Relaxed crystal structures

Ba8Mo8O23 (P4/mmm), relaxed in r2SCAN:
{"group": "P4/mmm", "cell": {"a": 8.083, "c": 8.179}, "sites": [["Ba", "4j", 0.2526, 0.2526, 0], ["Ba", "4k", 0.2486, 0.2486, 0.5], ["Mo", "2g", 0, 0, 0.246], ["Mo", "4i", 0, 0.5, 0.2491], ["Mo", "2h", 0.5, 0.5, 0.2513], ["O", "1b", 0, 0, 0.5], ["O", "1c", 0.5, 0.5, 0], ["O", "1d", 0.5, 0.5, 0.5], ["O", "2f", 0, 0.5, 0], ["O", "2e", 0, 0.5, 0.5], ["O", "8s", 0.248, 0, 0.2448], ["O", "8t", 0.2499, 0.5, 0.2507]]}

Ba2RuNbO6 (Pm-3m), relaxed in r2SCAN:
{"group": "Pm-3m", "cell": {"a": 8.118}, "sites": [["Ba", "8g", 0.2413, 0.2413, 0.2413], ["Ru", "1a", 0, 0, 0], ["Ru", "3d", 0.5, 0, 0], ["Nb", "3c", 0, 0.5, 0.5], ["Nb", "1b", 0.5, 0.5, 0.5], ["O", "6e", 0.2485, 0, 0], ["O", "12h", 0.2565, 0.5, 0], ["O", "6f", 0.2541, 0.5, 0.5]]}

Ba2CuNbO6 (I41/amd), relaxed in r2SCAN:
{"group": "I4_1/amd", "origin": 1, "cell": {"a": 8.073, "c": 16.186}, "sites": [["Ba", "16g", 0.2386, 0.2386, 0], ["Cu", "8e", 0, 0, 0.1247], ["Nb", "8e", 0, 0, 0.3739], ["O", "4a", 0, 0, 0], ["O", "4b", 0, 0, 0.5], ["O", "8e", 0, 0, 0.2552], ["O", "8c", 0, 0.25, 0.125], ["O", "8d", 0, 0.25, 0.625], ["O", "16h", 0, 0.2449, 0.3776]]}

Ba7Cu3Nb4O21 (R3), relaxed in r2SCAN:
{"group": "R3", "cell": {"a": 15.198, "c": 7.039}, "sites": [["Ba", "3a", 0, 0, 0.5], ["Ba", "9b", 0.245, 0.2002, 0.8361], ["Ba", "9b", 0.7605, 0.8139, 0.17], ["Cu", "9b", 0.243, 0.1935, 0.3344], ["Nb", "3a", 0, 0, 0.0164], ["Nb", "9b", 0.7634, 0.8129, 0.6654], ["O", "9b", 0.1165, 0.0912, 0.1614], ["O", "9b", 0.3581, 0.2862, 0.5019], ["O", "9b", 0.6, 0.4813, 0.8438], ["O", "9b", 0.8296, 0.6645, 0.1684], ["O", "9b", 0.0734, 0.8595, 0.5065], ["O", "9b", 0.3092, 0.0473, 0.8405], ["O", "9b", 0.5476, 0.2384, 0.1659]]}

Ba8Cu3Nb5O24 (Amm2), relaxed in r2SCAN:
{"group": "Amm2", "cell": {"a": 4.003, "b": 32.67, "c": 8.442}, "sites": [["Ba", "4e", 0.5, 0.0606, 0.2216], ["Ba", "4e", 0.5, 0.0603, 0.7834], ["Ba", "4e", 0.5, 0.1812, 0.232], ["Ba", "4e", 0.5, 0.1812, 0.7633], ["Cu", "2a", 0, 0, 0.0037], ["Cu", "4d", 0, 0.121, -0.0005], ["Nb", "4d", 0, 0.2515, -0.0138], ["Nb", "4d", 0, 0.378, 0.0031], ["Nb", "2a", 0, 0, 0.5025], ["O", "2b", 0.5, 0, 0.0033], ["O", "4e", 0.5, 0.1249, 0.001], ["O", "4e", 0.5, 0.2527, 1.0114], ["O", "4e", 0.5, 0.3744, 0.0036], ["O", "2b", 0.5, 0, 0.5024], ["O", "4d", 0, 0.0595, 0.003], ["O", "4d", 0, 0.1935, 0.0074], ["O", "4d", 0, 0.3124, 0.0092], ["O", "4d", 0, 0.4374, 0.0027], ["O", "2a", 0, 0, 0.2744], ["O", "2a", 0, 0, 0.7303], ["O", "4d", 0, 0.1261, 0.2745], ["O", "4d", 0, 0.1255, 0.7339], ["O", "4d", 0, 0.2493, 0.2637]]}

Ba6Cu2Nb5O21 (P2/m), relaxed in r2SCAN:
{"group": "P2/m", "cell": {"a": 9.224, "b": 4.011, "c": 12.77, "beta": 97.1}, "sites": [["Ba", "2n", 0.1577, 0.5, 0.2102], ["Ba", "2n", 0.5661, 0.5, 0.3478], ["Ba", "2n", 0.6938, 0.5, 0.0678], ["Cu", "2m", 0.4234, 0, 0.1364], ["Nb", "1a", 0, 0, 0], ["Nb", "2m", 0.8637, 0, 0.2941], ["Nb", "2m", 0.2805, 0, 0.4271], ["O", "1b", 0, 0.5, 0], ["O", "2n", 0.4282, 0.5, 0.1444], ["O", "2n", 0.8744, 0.5, 0.2877], ["O", "2n", 0.2952, 0.5, 0.4322], ["O", "2m", 0.2038, 0, 0.0633], ["O", "2m", 0.6737, 0, 0.2212], ["O", "2m", 0.0866, 0, 0.3539], ["O", "1g", 0.5, 0, 0.5], ["O", "1d", 0.5, 0, 0], ["O", "2m", 0.9412, 0, 0.1459], ["O", "2m", 0.3594, 0, 0.2927], ["O", "2m", 0.7823, 0, 0.4265]]}

Ba7Ru3Nb4O21 (R3), relaxed in r2SCAN:
{"group": "R3", "cell": {"a": 15.208, "c": 7.048}, "sites": [["Ba", "3a", 0, 0, 0.5], ["Ba", "9b", 0.2451, 0.2006, 0.8349], ["Ba", "9b", 0.7603, 0.8133, 0.1675], ["Ru", "9b", 0.2379, 0.1883, 0.3342], ["Nb", "3a", 0, 0, 0.0114], ["Nb", "9b", 0.7629, 0.812, 0.6646], ["O", "9b", 0.1169, 0.092, 0.1644], ["O", "9b", 0.3581, 0.2839, 0.5013], ["O", "9b", 0.5991, 0.4797, 0.8381], ["O", "9b", 0.8286, 0.6642, 0.1625], ["O", "9b", 0.0731, 0.8601, 0.5059], ["O", "9b", 0.3094, 0.0476, 0.8339], ["O", "9b", 0.5484, 0.2383, 0.1678]]}

BaMoO3 (P63/mmc), relaxed in r2SCAN:
{"group": "P6_3/mmc", "cell": {"a": 5.813, "c": 13.98}, "sites": [["Ba", "2b", 0, 0, 0.25], ["Ba", "4f", "1/3", "2/3", 0.0957], ["Mo", "2a", 0, 0, 0], ["Mo", "4f", "1/3", "2/3", 0.8407], ["O", "6h", 0.5064, 0.0128, 0.25], ["O", "12k", 0.8356, 0.6712, 0.0806]]}

BaMoO3 (Pn-3), relaxed in r2SCAN:
{"group": "Pn-3", "origin": 2, "cell": {"a": 9.556}, "sites": [["Ba", "8e", 0.4024, 0.4024, 0.4024], ["Ba", "4b", 0, 0, 0], ["Mo", "12g", 0.3832, 0.75, 0.25], ["O", "12f", 0.5827, 0.25, 0.25], ["O", "24h", 0.6061, 0.2536, 0.5422]]}
